Relaxed structures from a DFT study of these cases:
- a 2-atom Ni cluster on α-cristobalite SiO2(101) with 4.9 single silanols per nm²
- a single Ni adatom on α-cristobalite SiO2(101) with 4.9 single silanols per nm²
- a 3-atom Ni cluster on α-cristobalite SiO2(101) with 4.9 single silanols per nm²
- a 4-atom Ni cluster on α-cristobalite SiO2(101) with 4.9 single silanols per nm²
- a 5-atom Ni cluster on α-cristobalite SiO2(101) with 4.9 single silanols per nm²
- a 6-atom Ni cluster on α-cristobalite SiO2(101) with 4.9 single silanols per nm²

They can include metastable forms and reference structures, such as a clean host or a free molecule. Learned potentials proposed many of the starting structures, and made any amorphous part.

A slab (H16Ni3O64Si32, net moment 2 μB), relaxed in r2SCAN+rVV10 with the first 40 atoms held:
115
Lattice="12.8567 0 0 -2.0524 12.6918 0 0 0 26.8" pbc="T T F"
H 7.08 2.814 2
H 3.353 5.987 2
H -0.375 9.16 2
H 8.755 12.333 2
H 1.73 0.184 2.474
H 10.859 3.357 2.474
H 7.132 6.53 2.474
H 3.405 9.703 2.474
O 5.86 1.102 3.332
O 2.133 4.275 3.332
O 11.262 7.448 3.332
O 7.535 10.621 3.332
Si 6.589 2.542 3.355
Si 2.862 5.715 3.355
Si -0.866 8.888 3.355
Si 8.264 12.061 3.355
Si 2.254 0.294 3.843
O 9.267 0.518 3.774
Si 11.383 3.467 3.843
O 5.539 3.691 3.774
Si 7.656 6.64 3.843
O 1.812 6.864 3.774
Si 3.929 9.813 3.843
O 10.941 10.037 3.774
O 0 2.816 3.898
O 9.129 5.989 3.898
O 5.402 9.162 3.898
O 1.675 12.335 3.898
Si 5.232 0.017 4.345
O 2.383 1.84 4.29
Si 1.505 3.19 4.345
O 11.512 5.013 4.29
Si 10.634 6.363 4.345
O 7.785 8.186 4.29
Si 6.907 9.536 4.345
O 4.058 11.359 4.29
O 7.806 2.578 4.414
O 4.078 5.75 4.414
O 0.351 8.923 4.414
O 9.48 12.096 4.414
Si 9.106 1.719 4.85
Si 5.375 4.888 4.844
O 10.406 2.677 4.863
O 6.68 5.84 4.863
Si 1.649 8.064 4.852
O 2.951 9.02 4.861
Si 10.781 11.238 4.852
O -0.775 12.197 4.861
O 5.245 0.656 5.83
O 1.532 3.842 5.82
O 10.638 7.029 5.814
O 6.942 10.177 5.823
O 5.18 4.254 6.321
O 1.448 7.474 6.341
O 8.924 1.15 6.351
O 10.61 10.666 6.35
Si 4.621 0.46 7.302
O 0.079 2.215 7.264
Si 0.866 3.627 7.268
O 9.235 5.426 7.311
Si 10.007 6.854 7.283
O 5.385 8.671 7.3
Si 6.281 10.012 7.282
O 1.77 11.748 7.334
O 3.646 1.712 7.64
O -0.138 4.841 7.604
O 8.99 8.051 7.629
O 5.331 11.285 7.576
Si 5.728 4.598 7.803
Si 9.438 1.379 7.869
O 5.875 6.189 7.948
Si 1.973 7.69 7.861
Si -1.747 10.896 7.876
O 7.174 3.913 8.031
O 10.9 0.749 8.1
O 3.438 7.044 8.05
O -0.283 10.266 8.112
O 9.584 2.96 8.194
O 2.103 9.263 8.198
O -1.607 12.472 8.216
Si 8.706 4.296 8.323
Si 4.973 7.487 8.323
O 5.794 0.51 8.416
Si 12.442 1.133 8.369
O 2.038 3.648 8.389
O 11.203 6.872 8.366
O 7.438 9.996 8.409
Si 1.261 10.627 8.401
Si -0.366 5.976 8.743
Si 3.376 2.838 8.762
O 4.648 3.892 8.839
O 0.936 6.927 8.847
Si 8.778 9.168 8.801
O 10.045 10.171 8.843
Si 5.073 12.352 8.762
O 8.386 0.672 8.869
O 5.277 8.026 9.816
O -0.226 1.779 9.851
O 8.861 4.869 9.875
O 1.449 11.194 9.908
O -0.791 5.268 10.148
O 3.096 2.232 10.238
H 9.763 5.06 10.184
O 4.735 11.611 10.168
H 0.619 1.62 10.286
O 8.654 8.506 10.266
H 2.35 11.205 10.253
H -0.332 4.463 10.409
H 5.276 10.861 10.434
H 5.404 7.306 10.493
H 7.864 7.989 10.481
Ni 5.169 4.783 10.556
H 3.814 1.808 10.715
Ni 7.308 5.418 10.957
Ni 5.763 5.973 12.329

A slab (H16Ni3O64Si32, net moment 2 μB), relaxed in r2SCAN+rVV10 with the first 40 atoms held:
115
Lattice="12.8567 0 0 -2.0524 12.6918 0 0 0 26.8" pbc="T T F"
H 7.08 2.814 2
H 3.353 5.987 2
H -0.375 9.16 2
H 8.755 12.333 2
H 1.73 0.184 2.474
H 10.859 3.357 2.474
H 7.132 6.53 2.474
H 3.405 9.703 2.474
O 5.86 1.102 3.332
O 2.133 4.275 3.332
O 11.262 7.448 3.332
O 7.535 10.621 3.332
Si 6.589 2.542 3.355
Si 2.862 5.715 3.355
Si -0.866 8.888 3.355
Si 8.264 12.061 3.355
Si 2.254 0.294 3.843
O 9.267 0.518 3.774
Si 11.383 3.467 3.843
O 5.539 3.691 3.774
Si 7.656 6.64 3.843
O 1.812 6.864 3.774
Si 3.929 9.813 3.843
O 10.941 10.037 3.774
O 0 2.816 3.898
O 9.129 5.989 3.898
O 5.402 9.162 3.898
O 1.675 12.335 3.898
Si 5.232 0.017 4.345
O 2.383 1.84 4.29
Si 1.505 3.19 4.345
O 11.512 5.013 4.29
Si 10.634 6.363 4.345
O 7.785 8.186 4.29
Si 6.907 9.536 4.345
O 4.058 11.359 4.29
O 7.806 2.578 4.414
O 4.078 5.75 4.414
O 0.351 8.923 4.414
O 9.48 12.096 4.414
Si 5.384 4.894 4.848
Si 9.105 1.719 4.853
O 10.409 2.672 4.864
O 6.679 5.855 4.864
Si 1.65 8.064 4.859
O 2.952 9.02 4.864
Si 10.779 11.237 4.854
O -0.775 12.194 4.863
O 5.231 0.664 5.828
O 1.47 3.856 5.808
O 10.669 7.053 5.793
O 6.924 10.157 5.832
O 8.899 1.148 6.348
O 5.239 4.31 6.35
O 1.493 7.495 6.375
O 10.589 10.662 6.35
O 9.364 5.325 7.241
Si 4.626 0.393 7.295
Si 0.878 3.621 7.285
Si 10.067 6.785 7.258
O 5.421 8.535 7.269
Si 6.263 9.923 7.279
O 1.799 11.665 7.267
O 0.135 2.189 7.351
O 8.987 7.935 7.608
O 5.28 11.153 7.621
O 3.595 1.568 7.721
O -0.128 4.804 7.696
Si 9.439 1.337 7.865
Si 5.782 4.548 7.86
Si 1.96 7.704 7.91
Si 11.075 10.854 7.885
O 10.906 0.69 8.024
O 7.261 3.977 8.107
O -0.302 10.24 8.095
O 5.832 6.115 8.224
O 3.416 7.055 8.23
O 9.596 2.893 8.253
O 2.171 3.671 8.262
O 11.274 6.896 8.316
O 2.075 9.26 8.297
O -1.648 12.411 8.281
O 5.811 0.445 8.388
Si 12.424 1.093 8.41
Si 8.82 4.304 8.384
Si 4.979 7.468 8.411
O 7.428 9.908 8.399
Si 1.228 10.636 8.39
Si 3.45 2.82 8.723
O 8.406 0.566 8.844
O 4.758 3.742 8.825
Si 8.76 9.059 8.753
O 10.028 10.06 8.829
Si 5.072 12.277 8.769
Si -0.412 5.908 8.871
O 0.955 6.881 8.908
O 9.063 4.975 9.839
O -0.228 1.607 9.929
O 5.229 8.107 9.881
O 1.384 11.325 9.854
H 9.998 5.009 10.132
Ni 2.057 5.584 10.066
H -0.237 2.547 10.166
O 11.894 5.286 10.236
H 6.141 8.073 10.206
O 8.41 8.35 10.175
H 2.273 11.34 10.229
O 4.707 11.589 10.195
H 2.819 1.349 10.334
O 3.173 2.247 10.264
H 8.849 7.518 10.386
H 5.169 10.786 10.452
Ni 2.253 3.582 11.341
Ni 0.402 4.774 11.342
H 1.598 4.557 12.381

A slab (H16Ni3O64Si32, net moment 2 μB), relaxed in PBEsol with the first 40 atoms held:
115
Lattice="12.8567 0 0 -2.0524 12.6918 0 0 0 26.8" pbc="T T F"
H 7.08 2.814 2
H 3.353 5.987 2
H -0.375 9.16 2
H 8.755 12.333 2
H 1.73 0.184 2.474
H 10.859 3.357 2.474
H 7.132 6.53 2.474
H 3.405 9.703 2.474
O 5.86 1.102 3.332
O 2.133 4.275 3.332
O 11.262 7.448 3.332
O 7.535 10.621 3.332
Si 6.589 2.542 3.355
Si 2.862 5.715 3.355
Si -0.866 8.888 3.355
Si 8.264 12.061 3.355
Si 2.254 0.294 3.843
O 9.267 0.518 3.774
Si 11.383 3.467 3.843
O 5.539 3.691 3.774
Si 7.656 6.64 3.843
O 1.812 6.864 3.774
Si 3.929 9.813 3.843
O 10.941 10.037 3.774
O 0 2.816 3.898
O 9.129 5.989 3.898
O 5.402 9.162 3.898
O 1.675 12.335 3.898
Si 5.232 0.017 4.345
O 2.383 1.84 4.29
Si 1.505 3.19 4.345
O 11.512 5.013 4.29
Si 10.634 6.363 4.345
O 7.785 8.186 4.29
Si 6.907 9.536 4.345
O 4.058 11.359 4.29
O 7.806 2.578 4.414
O 4.078 5.75 4.414
O 0.351 8.923 4.414
O 9.48 12.096 4.414
Si 9.103 1.716 4.869
O 10.414 2.669 4.881
Si 5.387 4.897 4.852
O 6.686 5.859 4.878
Si 1.652 8.058 4.864
O 2.952 9.026 4.88
Si 10.782 11.236 4.877
O -0.765 12.192 4.879
O 1.559 3.811 5.84
O 10.667 7.018 5.826
O 6.951 10.2 5.819
O 5.167 0.634 5.858
O 8.842 1.165 6.373
O 5.248 4.325 6.363
O 1.481 7.424 6.351
O 10.611 10.682 6.396
O 5.375 8.61 7.203
Si 6.241 9.983 7.249
O 0.09 2.155 7.272
Si 0.861 3.576 7.281
O 9.259 5.327 7.26
Si 10.014 6.766 7.282
Si 4.587 0.485 7.365
O 1.717 11.778 7.491
O -0.167 4.8 7.557
O 8.967 7.96 7.612
O 5.252 11.226 7.557
O 3.619 1.727 7.772
Si 9.388 1.34 7.9
Si 5.752 4.652 7.873
Si 1.943 7.653 7.895
O 10.856 0.692 8.014
Si 11.038 10.897 7.962
O 7.182 3.992 8.227
O 5.895 6.232 8.175
O 3.431 7.081 8.2
O 2.043 9.244 8.178
O -0.35 10.251 8.241
O 9.529 2.901 8.313
O 5.811 0.541 8.427
Si 12.363 1.149 8.429
O 2.004 3.664 8.443
Si 8.755 4.316 8.44
O 11.182 6.815 8.41
Si 4.97 7.55 8.374
O 7.384 9.956 8.4
O -1.698 12.456 8.357
Si 1.206 10.592 8.47
Si 3.402 2.952 8.813
O 4.647 3.981 8.85
Si -0.386 5.881 8.754
Si 8.705 9.08 8.764
Si 5.028 12.286 8.767
O 8.382 0.551 8.916
O 0.907 6.868 8.872
O 9.972 10.083 8.884
O 12.419 1.929 9.85
O 5.249 8.228 9.838
O 9.041 5.011 9.892
O -0.779 5.087 10.13
H 6.193 8.203 10.118
O 1.551 10.957 10.057
O 4.581 11.482 10.129
H -0.511 4.142 10.185
H 9.987 4.989 10.168
O 8.289 8.341 10.168
H 8.68 7.464 10.337
H 4.976 10.599 10.266
H 2.499 11.15 10.265
O 3.323 2.533 10.419
H 0.168 1.473 10.578
H 4.134 2.707 10.933
Ni 0.208 11.871 11.089
Ni 2.077 1.354 11.239
Ni 0.602 0.04 12.184

A slab (H16Ni3O64Si32, net moment 2 μB), relaxed in rev-vdW-DF2 with the first 40 atoms held:
115
Lattice="12.8567 0 0 -2.0524 12.6918 0 0 0 26.8" pbc="T T F"
H 7.08 2.814 2
H 3.353 5.987 2
H -0.375 9.16 2
H 8.755 12.333 2
H 1.73 0.184 2.474
H 10.859 3.357 2.474
H 7.132 6.53 2.474
H 3.405 9.703 2.474
O 5.86 1.102 3.332
O 2.133 4.275 3.332
O 11.262 7.448 3.332
O 7.535 10.621 3.332
Si 6.589 2.542 3.355
Si 2.862 5.715 3.355
Si -0.866 8.888 3.355
Si 8.264 12.061 3.355
Si 2.254 0.294 3.843
O 9.267 0.518 3.774
Si 11.383 3.467 3.843
O 5.539 3.691 3.774
Si 7.656 6.64 3.843
O 1.812 6.864 3.774
Si 3.929 9.813 3.843
O 10.941 10.037 3.774
O 0 2.816 3.898
O 9.129 5.989 3.898
O 5.402 9.162 3.898
O 1.675 12.335 3.898
Si 5.232 0.017 4.345
O 2.383 1.84 4.29
Si 1.505 3.19 4.345
O 11.512 5.013 4.29
Si 10.634 6.363 4.345
O 7.785 8.186 4.29
Si 6.907 9.536 4.345
O 4.058 11.359 4.29
O 7.806 2.578 4.414
O 4.078 5.75 4.414
O 0.351 8.923 4.414
O 9.48 12.096 4.414
Si 9.102 1.713 4.871
O 10.415 2.67 4.892
Si 5.384 4.893 4.858
O 6.688 5.856 4.889
Si 1.65 8.056 4.869
O 2.955 9.025 4.891
Si 10.781 11.233 4.879
O -0.763 12.192 4.89
O 1.562 3.826 5.84
O 10.664 7.021 5.831
O 6.944 10.202 5.825
O 5.182 0.65 5.855
O 8.838 1.134 6.366
O 5.225 4.293 6.358
O 1.462 7.41 6.35
O 10.601 10.653 6.389
O 5.425 8.57 7.228
O 0.113 2.14 7.255
Si 0.871 3.573 7.285
O 9.276 5.317 7.276
Si 10.021 6.766 7.296
Si 6.254 9.969 7.269
Si 4.601 0.47 7.361
O 1.764 11.737 7.462
O -0.169 4.784 7.589
O 8.967 7.954 7.643
O 5.241 11.194 7.6
O 3.595 1.684 7.778
Si 9.428 1.304 7.88
Si 5.774 4.585 7.863
Si 1.978 7.616 7.883
Si 11.079 10.864 7.941
O 10.893 0.628 7.96
O 3.462 7 8.126
O 7.21 3.895 8.15
O 5.942 6.167 8.173
O 2.119 9.208 8.18
O -0.306 10.195 8.175
O 9.601 2.87 8.273
O -1.627 12.43 8.324
O 5.823 0.541 8.43
Si 12.394 1.103 8.391
Si 8.771 4.258 8.417
O 11.196 6.816 8.425
Si 4.997 7.477 8.364
O 7.407 9.965 8.417
Si 1.247 10.545 8.436
O 2.017 3.649 8.453
Si 3.408 2.915 8.825
Si -0.369 5.885 8.778
Si 8.73 9.091 8.789
Si 5.045 12.293 8.788
O 8.419 0.538 8.913
O 4.679 3.916 8.859
O 0.937 6.859 8.881
O 10.017 10.077 8.892
O 12.419 1.866 9.826
O 8.983 4.911 9.903
O 5.204 8.117 9.858
O 1.51 10.941 10.033
H 9.902 4.883 10.24
O -0.741 5.119 10.179
H 6.123 8.088 10.196
O 8.326 8.391 10.219
O 4.605 11.548 10.187
H -0.442 4.192 10.272
H 2.443 11.116 10.294
O 3.316 2.465 10.428
H 5.076 10.734 10.434
H 8.811 7.593 10.487
H 0.15 1.439 10.558
H 4.129 2.62 10.944
Ni 0.141 11.78 11.178
Ni 2.059 1.298 11.344
Ni -1.47 12.671 12.353

A slab (H16Ni3O64Si32, net moment 2 μB), relaxed in PBEsol with the first 40 atoms held:
115
Lattice="12.8567 0 0 -2.0524 12.6918 0 0 0 26.8" pbc="T T F"
H 7.08 2.814 2
H 3.353 5.987 2
H -0.375 9.16 2
H 8.755 12.333 2
H 1.73 0.184 2.474
H 10.859 3.357 2.474
H 7.132 6.53 2.474
H 3.405 9.703 2.474
O 5.86 1.102 3.332
O 2.133 4.275 3.332
O 11.262 7.448 3.332
O 7.535 10.621 3.332
Si 6.589 2.542 3.355
Si 2.862 5.715 3.355
Si -0.866 8.888 3.355
Si 8.264 12.061 3.355
Si 2.254 0.294 3.843
O 9.267 0.518 3.774
Si 11.383 3.467 3.843
O 5.539 3.691 3.774
Si 7.656 6.64 3.843
O 1.812 6.864 3.774
Si 3.929 9.813 3.843
O 10.941 10.037 3.774
O 0 2.816 3.898
O 9.129 5.989 3.898
O 5.402 9.162 3.898
O 1.675 12.335 3.898
Si 5.232 0.017 4.345
O 2.383 1.84 4.29
Si 1.505 3.19 4.345
O 11.512 5.013 4.29
Si 10.634 6.363 4.345
O 7.785 8.186 4.29
Si 6.907 9.536 4.345
O 4.058 11.359 4.29
O 7.806 2.578 4.414
O 4.078 5.75 4.414
O 0.351 8.923 4.414
O 9.48 12.096 4.414
Si 9.108 1.718 4.864
O 10.412 2.679 4.881
Si 5.377 4.886 4.86
O 6.686 5.841 4.88
Si 1.65 8.061 4.866
O 2.956 9.02 4.879
Si 10.786 11.238 4.868
O -0.769 12.2 4.878
O 5.238 0.649 5.844
O 1.538 3.843 5.828
O 10.637 7.033 5.821
O 6.95 10.166 5.837
O 8.921 1.156 6.378
O 5.187 4.263 6.353
O 1.433 7.471 6.362
O 10.626 10.686 6.385
Si 4.621 0.46 7.329
O 0.076 2.206 7.27
Si 0.864 3.624 7.278
O 9.233 5.427 7.334
Si 10.004 6.862 7.297
O 5.339 8.691 7.319
Si 6.274 10.011 7.299
O 1.763 11.747 7.381
O -0.158 4.836 7.602
O 8.981 8.062 7.641
O 5.337 11.308 7.57
O 3.652 1.727 7.668
Si 5.734 4.63 7.842
Si 9.431 1.383 7.907
Si 1.957 7.677 7.893
Si -1.751 10.915 7.928
O 5.888 6.228 7.965
O 7.175 3.919 8.083
O 3.424 7.02 8.082
O 10.896 0.747 8.152
O 9.59 2.967 8.241
O 2.094 9.253 8.238
O -0.29 10.276 8.206
O -1.601 12.492 8.293
O 5.799 0.53 8.445
Si 12.438 1.156 8.416
O 2.03 3.663 8.414
Si 8.713 4.311 8.376
O 11.205 6.898 8.384
Si 4.953 7.508 8.366
O 7.417 9.988 8.448
Si 1.267 10.631 8.472
Si 3.37 2.85 8.799
Si -0.387 5.96 8.76
Si 8.768 9.162 8.839
Si 5.072 12.346 8.787
O 8.382 0.676 8.923
O 4.645 3.918 8.891
O 0.927 6.902 8.894
O 10.023 10.192 8.886
O -0.225 1.857 9.886
O 8.92 4.882 9.931
O 5.233 8.063 9.863
O 1.514 11.185 9.982
O 11.993 5.213 10.145
H 9.85 5.077 10.204
O 4.704 11.574 10.18
H 0.646 1.721 10.303
O 3.064 2.249 10.28
H -0.493 4.325 10.31
O 8.667 8.498 10.309
H 2.451 11.23 10.258
H 5.186 10.751 10.379
Ni 5.242 4.849 10.526
H 7.937 7.865 10.498
H 5.398 7.327 10.554
H 3.78 1.812 10.77
Ni 7.375 5.464 10.944
Ni 5.771 6.1 12.228

A slab (H16Ni3O64Si32, net moment 2 μB), relaxed in rev-vdW-DF2 with the first 40 atoms held:
115
Lattice="12.8567 0 0 -2.0524 12.6918 0 0 0 26.8" pbc="T T F"
H 7.08 2.814 2
H 3.353 5.987 2
H -0.375 9.16 2
H 8.755 12.333 2
H 1.73 0.184 2.474
H 10.859 3.357 2.474
H 7.132 6.53 2.474
H 3.405 9.703 2.474
O 5.86 1.102 3.332
O 2.133 4.275 3.332
O 11.262 7.448 3.332
O 7.535 10.621 3.332
Si 6.589 2.542 3.355
Si 2.862 5.715 3.355
Si -0.866 8.888 3.355
Si 8.264 12.061 3.355
Si 2.254 0.294 3.843
O 9.267 0.518 3.774
Si 11.383 3.467 3.843
O 5.539 3.691 3.774
Si 7.656 6.64 3.843
O 1.812 6.864 3.774
Si 3.929 9.813 3.843
O 10.941 10.037 3.774
O 0 2.816 3.898
O 9.129 5.989 3.898
O 5.402 9.162 3.898
O 1.675 12.335 3.898
Si 5.232 0.017 4.345
O 2.383 1.84 4.29
Si 1.505 3.19 4.345
O 11.512 5.013 4.29
Si 10.634 6.363 4.345
O 7.785 8.186 4.29
Si 6.907 9.536 4.345
O 4.058 11.359 4.29
O 7.806 2.578 4.414
O 4.078 5.75 4.414
O 0.351 8.923 4.414
O 9.48 12.096 4.414
Si 9.106 1.714 4.87
O 10.414 2.678 4.891
Si 5.377 4.885 4.864
O 6.688 5.843 4.891
Si 1.649 8.059 4.872
O 2.958 9.019 4.889
Si 10.783 11.235 4.871
O -0.767 12.198 4.889
O 5.245 0.66 5.843
O 1.538 3.849 5.831
O 10.635 7.035 5.826
O 6.949 10.182 5.835
O 8.909 1.133 6.376
O 5.18 4.247 6.353
O 1.428 7.457 6.366
O 10.601 10.657 6.378
Si 4.623 0.454 7.326
O 0.088 2.189 7.274
Si 0.865 3.618 7.284
O 9.247 5.4 7.337
Si 10.004 6.849 7.305
O 5.392 8.643 7.309
Si 6.281 10.003 7.301
O 1.789 11.721 7.366
O -0.165 4.825 7.62
O 5.306 11.27 7.596
O 3.624 1.702 7.664
O 8.965 8.038 7.66
Si 5.747 4.577 7.843
Si 9.45 1.346 7.9
Si 1.98 7.655 7.891
Si -1.733 10.874 7.91
O 5.913 6.172 8.024
O 10.915 0.688 8.106
O 7.192 3.87 8.079
O 3.448 6.98 8.052
O -0.268 10.212 8.13
O 9.626 2.932 8.237
O 2.142 9.231 8.244
O -1.559 12.454 8.268
O 5.8 0.534 8.449
Si 12.455 1.108 8.399
O 2.033 3.658 8.425
Si 8.733 4.27 8.374
O 11.206 6.891 8.397
Si 4.975 7.471 8.358
Si 1.277 10.597 8.444
O 7.43 10.002 8.451
Si 3.369 2.827 8.807
Si -0.379 5.958 8.778
Si 8.773 9.158 8.849
Si 5.066 12.337 8.802
O 8.402 0.642 8.924
O 4.662 3.875 8.898
O 0.948 6.891 8.902
O 10.053 10.161 8.894
O -0.238 1.784 9.885
O 8.908 4.842 9.936
O 5.227 8.048 9.859
O 1.441 11.162 9.965
H 9.831 5.02 10.233
O -0.837 5.232 10.182
O 4.698 11.587 10.211
O 3.076 2.213 10.29
O 8.662 8.503 10.327
H 2.353 11.208 10.31
H 0.591 1.587 10.357
H -0.408 4.389 10.413
H 7.915 7.9 10.529
H 5.204 10.792 10.453
Ni 5.21 4.76 10.633
H 5.336 7.346 10.573
H 3.821 1.894 10.824
Ni 7.362 5.377 11.056
Ni 5.737 6.019 12.362

A slab (H16Ni4O64Si32, net moment 4 μB), relaxed in r2SCAN+rVV10 with the first 40 atoms held:
116
Lattice="12.8567 0 0 -2.0524 12.6918 0 0 0 26.8" pbc="T T F"
H 7.08 2.814 2
H 3.353 5.987 2
H -0.375 9.16 2
H 8.755 12.333 2
H 1.73 0.184 2.474
H 10.859 3.357 2.474
H 7.132 6.53 2.474
H 3.405 9.703 2.474
O 5.86 1.102 3.332
O 2.133 4.275 3.332
O 11.262 7.448 3.332
O 7.535 10.621 3.332
Si 6.589 2.542 3.355
Si 2.862 5.715 3.355
Si -0.866 8.888 3.355
Si 8.264 12.061 3.355
Si 2.254 0.294 3.843
O 9.267 0.518 3.774
Si 11.383 3.467 3.843
O 5.539 3.691 3.774
Si 7.656 6.64 3.843
O 1.812 6.864 3.774
Si 3.929 9.813 3.843
O 10.941 10.037 3.774
O 0 2.816 3.898
O 9.129 5.989 3.898
O 5.402 9.162 3.898
O 1.675 12.335 3.898
Si 5.232 0.017 4.345
O 2.383 1.84 4.29
Si 1.505 3.19 4.345
O 11.512 5.013 4.29
Si 10.634 6.363 4.345
O 7.785 8.186 4.29
Si 6.907 9.536 4.345
O 4.058 11.359 4.29
O 7.806 2.578 4.414
O 4.078 5.75 4.414
O 0.351 8.923 4.414
O 9.48 12.096 4.414
Si 1.65 8.066 4.832
Si 10.78 11.242 4.838
Si 9.106 1.718 4.858
O 10.408 2.675 4.865
Si 5.377 4.893 4.857
O 6.682 5.846 4.864
O 2.951 9.024 4.867
O -0.77 12.191 4.866
O 1.525 3.848 5.823
O 10.652 6.996 5.833
O 6.966 10.141 5.847
O 5.226 0.591 5.856
O 1.421 7.433 6.289
O 10.573 10.653 6.32
O 8.934 1.138 6.358
O 5.188 4.332 6.361
O 0.214 2.066 7.197
O 9.275 5.268 7.246
Si 0.92 3.516 7.28
Si 10.049 6.685 7.295
O 5.578 8.452 7.282
Si 6.349 9.868 7.314
Si 4.69 0.389 7.364
O 1.888 11.657 7.523
O 3.668 1.584 7.716
O -0.174 4.613 7.739
O 9.04 7.874 7.727
O 5.342 11.075 7.677
Si 2.028 7.574 7.774
Si -1.692 10.834 7.81
Si 9.494 1.303 7.875
Si 5.734 4.512 7.879
O 3.494 6.92 7.865
O -0.241 10.139 7.91
O 10.979 0.687 8.022
O 7.193 3.842 8.032
O 2.167 9.136 8.165
O -1.514 12.379 8.231
Si 12.521 1.043 8.329
O 9.589 2.862 8.292
O 5.881 6.061 8.312
Si 4.963 7.396 8.348
O 5.932 0.468 8.393
O 2.098 3.565 8.385
Si 8.722 4.223 8.363
O 11.234 6.663 8.39
Si 1.263 10.447 8.385
O 7.506 9.839 8.457
O 1.033 6.749 8.723
Si 3.431 2.76 8.806
Si -0.291 5.854 8.771
Si 8.89 9.08 8.791
O 10.11 10.12 8.791
Si 5.144 12.233 8.796
O 8.51 0.484 8.86
O 4.708 3.742 8.865
O -0.168 1.716 9.8
O 8.809 4.909 9.834
O 4.966 8.119 9.798
O 1.209 10.802 10.001
H 0.678 1.577 10.243
O 4.767 11.574 10.23
O 3.081 2.154 10.274
H 9.664 4.958 10.274
O -0.483 5.298 10.322
O 8.936 8.521 10.343
H 4.221 7.935 10.413
H 5.162 10.727 10.457
H 2.066 10.81 10.453
H 0.035 4.519 10.565
H 8.398 7.753 10.57
H 3.795 1.833 10.828
Ni 0.215 9.252 11.091
Ni 10.87 8.537 11.191
Ni -0.253 7.126 11.375
Ni 1.954 7.855 11.673

A slab (H16Ni4O64Si32, net moment 2 μB), relaxed in r2SCAN+rVV10 with the first 40 atoms held:
116
Lattice="12.8567 0 0 -2.0524 12.6918 0 0 0 26.8" pbc="T T F"
H 7.08 2.814 2
H 3.353 5.987 2
H -0.375 9.16 2
H 8.755 12.333 2
H 1.73 0.184 2.474
H 10.859 3.357 2.474
H 7.132 6.53 2.474
H 3.405 9.703 2.474
O 5.86 1.102 3.332
O 2.133 4.275 3.332
O 11.262 7.448 3.332
O 7.535 10.621 3.332
Si 6.589 2.542 3.355
Si 2.862 5.715 3.355
Si -0.866 8.888 3.355
Si 8.264 12.061 3.355
Si 2.254 0.294 3.843
O 9.267 0.518 3.774
Si 11.383 3.467 3.843
O 5.539 3.691 3.774
Si 7.656 6.64 3.843
O 1.812 6.864 3.774
Si 3.929 9.813 3.843
O 10.941 10.037 3.774
O 0 2.816 3.898
O 9.129 5.989 3.898
O 5.402 9.162 3.898
O 1.675 12.335 3.898
Si 5.232 0.017 4.345
O 2.383 1.84 4.29
Si 1.505 3.19 4.345
O 11.512 5.013 4.29
Si 10.634 6.363 4.345
O 7.785 8.186 4.29
Si 6.907 9.536 4.345
O 4.058 11.359 4.29
O 7.806 2.578 4.414
O 4.078 5.75 4.414
O 0.351 8.923 4.414
O 9.48 12.096 4.414
Si 9.103 1.718 4.845
Si 10.777 11.239 4.849
O 10.408 2.672 4.868
Si 5.376 4.887 4.856
O 6.679 5.846 4.865
Si 1.646 8.065 4.853
O 2.953 9.017 4.867
O -0.773 12.192 4.866
O 5.273 0.625 5.843
O 1.543 3.82 5.832
O 10.649 7.031 5.815
O 6.982 10.179 5.822
O 8.883 1.123 6.33
O 5.198 4.286 6.349
O 10.559 10.672 6.342
O 1.413 7.507 6.353
O 5.407 8.623 7.222
Si 4.656 0.424 7.318
O 0.134 2.182 7.308
Si 0.926 3.594 7.304
O 9.291 5.363 7.285
Si 10.03 6.805 7.286
Si 6.314 9.965 7.266
O 1.764 11.73 7.352
O 3.695 1.679 7.646
O -0.089 4.8 7.644
O 5.337 11.213 7.575
O 8.992 7.973 7.662
Si 9.456 1.338 7.826
Si 5.753 4.583 7.848
Si 1.942 7.691 7.872
Si 11.076 10.854 7.864
O 10.913 0.667 7.968
O 7.215 3.92 8.025
O 5.855 6.183 8.041
O 3.414 7.041 7.999
O -0.313 10.194 8.014
O 9.618 2.907 8.167
Si 8.757 4.257 8.328
Si 4.935 7.484 8.263
O 2.075 9.252 8.288
O -1.613 12.415 8.275
O 5.827 0.418 8.439
Si 12.43 1.083 8.352
O 2.106 3.622 8.413
O 11.224 6.825 8.371
O 7.423 9.887 8.433
Si 1.204 10.614 8.379
Si 3.432 2.786 8.799
Si -0.346 5.939 8.77
Si 8.784 9.082 8.843
O 10.027 10.127 8.841
Si 5.134 12.29 8.758
O 8.427 0.632 8.857
O 4.698 3.841 8.863
O 0.942 6.913 8.875
O 12.539 1.781 9.818
O 5.1 8.12 9.782
O 8.976 4.809 9.867
H 5.227 9.073 9.912
O 1.339 11.298 9.854
O 5.007 11.416 10.129
O 3.241 2.092 10.244
H 9.878 5.037 10.155
O -0.767 5.251 10.183
O 8.703 8.472 10.319
H 3.535 1.182 10.354
H -0.265 4.488 10.488
H 12.637 1.219 10.589
H 8.122 7.714 10.581
H 1.252 10.727 10.62
Ni 5.233 4.568 10.719
Ni 7.474 5.372 11.018
H 5.193 11.838 10.97
Ni 5.714 6.771 11.095
Ni 6.009 5.271 12.681
